Relaxed structures: Fm-3m SrO(100) on R-3m NiBr2(0001)

5 cells of SrO(100) on 6 of NiBr2(0001), with [011] along [11-20]; the film is strained by +4.0% and +0.1% in the plane and −0.9% along its normal. The learned potential PET-MAD placed the film on the substrate, for up to three pairs of terminations. DFT then relaxed up to 6 Å on each side of the interface, with the rest of the substrate held and the rest of the film rigid, and the same atoms of each slab alone.

The interface (36 Br, 18 Ni, 35 O and 35 Sr atoms), relaxed in r2SCAN+rVV10:
124
Lattice="3.6429 0 0 0 18.929 0 0 0 48" pbc="T T F"
Br 0 0 7.186
Br 1.821 3.155 7.186
Br 0 6.31 7.186
Br 1.821 9.464 7.186
Br 0 12.619 7.186
Br 1.821 15.774 7.186
Ni 1.821 1.052 8.605
Ni 0 4.206 8.605
Ni 1.821 7.361 8.605
Ni 0 10.516 8.605
Ni 1.821 13.671 8.605
Ni 0 16.826 8.605
Br 0 2.103 10.024
Br 1.821 5.258 10.024
Br 0 8.413 10.024
Br 1.821 11.568 10.024
Br 0 14.723 10.024
Br 1.821 17.877 10.024
Br 1.821 1.052 13.258
Br 0 4.206 13.258
Br 1.821 7.361 13.258
Br 0 10.516 13.258
Br 1.821 13.671 13.258
Br 0 16.826 13.258
Ni 0 2.103 14.676
Ni 1.821 5.258 14.676
Ni 0 8.413 14.676
Ni 1.821 11.568 14.676
Ni 0 14.723 14.676
Ni 1.821 17.877 14.676
Br 0 0 16.095
Br 1.821 3.155 16.095
Br 0 6.31 16.095
Br 1.821 9.464 16.095
Br 0 12.619 16.095
Br 1.821 15.774 16.095
Br 1.822 11.567 19.346
Br 3.639 14.722 19.344
Br 3.639 2.1 19.362
Br 1.824 5.257 19.361
Br 3.642 8.414 19.356
Br 1.825 17.876 19.354
Ni 1.814 3.152 20.77
Ni 0.005 6.316 20.766
Ni 1.819 9.473 20.764
Ni 0.001 12.622 20.756
Ni 1.817 15.767 20.758
Ni 0.006 18.921 20.765
Br 1.819 1.046 22.209
Br 3.64 4.215 22.205
Br 1.82 7.375 22.209
Br 0.008 10.523 22.206
Br 1.807 13.665 22.203
Br 0.008 16.812 22.206
Sr 0.818 0.442 25.521
Sr 0.831 4.227 25.531
Sr 0.817 8.01 25.522
Sr 0.825 11.795 25.518
Sr 0.823 15.586 25.517
O 2.65 2.335 25.624
O 2.649 6.114 25.627
O 2.628 9.899 25.622
O 2.662 13.69 25.621
O 2.629 17.48 25.62
O 0.823 0.441 28.044
O 0.824 4.226 28.049
O 0.822 8.011 28.044
O 0.823 11.797 28.039
O 0.823 15.585 28.038
Sr 2.646 2.333 28.067
Sr 2.645 6.12 28.067
Sr 2.643 9.904 28.064
Sr 2.645 13.691 28.062
Sr 2.643 17.477 28.063
Sr 0.823 0.441 30.607
O 2.645 2.333 30.607
Sr 0.823 4.226 30.607
O 2.645 6.119 30.607
Sr 0.823 8.012 30.607
O 2.645 9.905 30.607
Sr 0.823 11.798 30.607
O 2.645 13.691 30.607
Sr 0.823 15.584 30.607
O 2.645 17.477 30.607
O 0.823 0.441 33.16
Sr 2.645 2.333 33.16
O 0.823 4.226 33.16
Sr 2.645 6.119 33.16
O 0.823 8.012 33.16
Sr 2.645 9.905 33.16
O 0.823 11.798 33.16
Sr 2.645 13.691 33.16
O 0.823 15.584 33.16
Sr 2.645 17.477 33.16
Sr 0.823 0.441 35.712
O 2.645 2.333 35.712
Sr 0.823 4.226 35.712
O 2.645 6.119 35.712
Sr 0.823 8.012 35.712
O 2.645 9.905 35.712
Sr 0.823 11.798 35.712
O 2.645 13.691 35.712
Sr 0.823 15.584 35.712
O 2.645 17.477 35.712
O 0.82 0.44 38.27
Sr 2.646 2.336 38.267
O 0.82 4.226 38.27
Sr 2.646 6.122 38.267
O 0.82 8.012 38.27
Sr 2.646 9.907 38.267
O 0.82 11.797 38.27
Sr 2.646 13.693 38.267
O 0.82 15.583 38.27
Sr 2.646 17.479 38.267
O 2.642 2.327 40.723
O 2.642 6.113 40.723
O 2.642 9.898 40.723
O 2.642 13.684 40.723
O 2.642 17.47 40.723
Sr 0.822 0.441 40.783
Sr 0.822 4.227 40.783
Sr 0.822 8.012 40.783
Sr 0.822 11.798 40.783
Sr 0.822 15.584 40.783

The strained slab of Fm-3m SrO(100) alone (35 O and 35 Sr atoms), relaxed in r2SCAN+rVV10:
70
Lattice="3.6429 0 0 0 18.929 0 0 0 28.8" pbc="T T F"
Sr 0.824 0.442 6.788
O 2.645 2.331 6.841
Sr 0.824 4.227 6.788
O 2.645 6.117 6.841
Sr 0.824 8.013 6.788
O 2.645 9.903 6.841
Sr 0.824 11.799 6.788
O 2.645 13.688 6.841
Sr 0.824 15.585 6.788
O 2.645 17.474 6.841
O 0.824 0.441 9.278
Sr 2.646 2.334 9.303
O 0.824 4.227 9.278
Sr 2.646 6.12 9.303
O 0.824 8.013 9.278
Sr 2.646 9.906 9.303
O 0.824 11.799 9.278
Sr 2.646 13.691 9.303
O 0.824 15.584 9.278
Sr 2.646 17.477 9.303
Sr 0.825 0.441 11.848
O 2.646 2.334 11.848
Sr 0.825 4.227 11.848
O 2.646 6.12 11.848
Sr 0.825 8.013 11.848
O 2.646 9.906 11.848
Sr 0.825 11.799 11.848
O 2.646 13.691 11.848
Sr 0.825 15.584 11.848
O 2.646 17.477 11.848
O 0.825 0.441 14.4
Sr 2.646 2.334 14.4
O 0.825 4.227 14.4
Sr 2.646 6.12 14.4
O 0.825 8.013 14.4
Sr 2.646 9.906 14.4
O 0.825 11.799 14.4
Sr 2.646 13.691 14.4
O 0.825 15.584 14.4
Sr 2.646 17.477 14.4
Sr 0.825 0.441 16.953
O 2.646 2.334 16.953
Sr 0.825 4.227 16.953
O 2.646 6.12 16.953
Sr 0.825 8.013 16.953
O 2.646 9.906 16.953
Sr 0.825 11.799 16.953
O 2.646 13.691 16.953
Sr 0.825 15.584 16.953
O 2.646 17.477 16.953
O 0.821 0.441 19.51
Sr 2.648 2.337 19.507
O 0.821 4.226 19.51
Sr 2.648 6.122 19.507
O 0.821 8.012 19.51
Sr 2.648 9.908 19.507
O 0.821 11.798 19.51
Sr 2.648 13.694 19.507
O 0.821 15.584 19.51
Sr 2.648 17.48 19.507
Sr 0.823 0.442 22.023
O 2.644 2.328 21.963
Sr 0.823 4.227 22.023
O 2.644 6.113 21.963
Sr 0.823 8.013 22.023
O 2.644 9.899 21.963
Sr 0.823 11.799 22.023
O 2.644 13.685 21.963
Sr 0.823 15.585 22.023
O 2.644 17.471 21.963
